Relaxed structures: HfNBr on PbI2

In the stack, the two sheets are strained by up to about 3% to share a cell.

The stack (Br14Hf14I8N14Pb4), relaxed in r2SCAN+rVV10:
54
Lattice="9.3333 0 0 -4.6667 8.0829 0 0 0 27.9201" pbc="T T F"
I 0.001 2.695 7.046
I 4.665 2.694 7.044
I -2.334 6.737 7.046
I 2.335 6.735 7.047
Pb 0 0 8.885
Pb 4.666 0.004 8.881
Pb 2.336 4.04 8.88
Pb 6.998 4.04 8.881
I 2.338 1.343 10.722
I 6.997 1.349 10.723
I -0.007 5.384 10.691
I 4.671 5.395 10.72
Br 4.314 0.938 14.329
Br 0.969 2.099 14.337
Br 6.977 3.256 14.329
Br 3.636 4.397 14.341
Br -3.02 6.716 14.327
Br 2.979 7.861 14.334
Br 0.315 5.562 14.366
Hf 2.31 0.555 16.331
Hf 8.31 1.71 16.332
Hf 4.977 2.864 16.331
Hf 1.643 4.019 16.339
Hf -1.69 5.174 16.336
Hf 4.31 6.328 16.332
Hf 0.977 7.483 16.337
N 0.31 0.17 16.79
N 6.311 1.326 16.789
N 2.977 2.477 16.791
N -0.358 3.633 16.794
N 5.643 4.789 16.79
N 2.312 5.944 16.796
N -1.025 7.1 16.793
N 2.309 0.555 18.524
N 8.309 1.709 18.523
N 4.977 2.865 18.522
N 1.643 4.018 18.526
N -1.69 5.174 18.524
N 4.311 6.329 18.524
N 0.976 7.484 18.525
Hf 0.31 0.17 18.982
Hf 6.31 1.325 18.982
Hf 2.977 2.478 18.982
Hf -0.358 3.633 18.983
Hf 5.643 4.789 18.982
Hf 2.311 5.944 18.983
Hf -1.024 7.099 18.983
Br 4.309 0.94 20.978
Br 0.977 2.094 20.977
Br 6.976 3.249 20.978
Br 3.644 4.403 20.977
Br 0.31 5.559 20.977
Br -3.023 6.713 20.978
Br 2.977 7.868 20.977
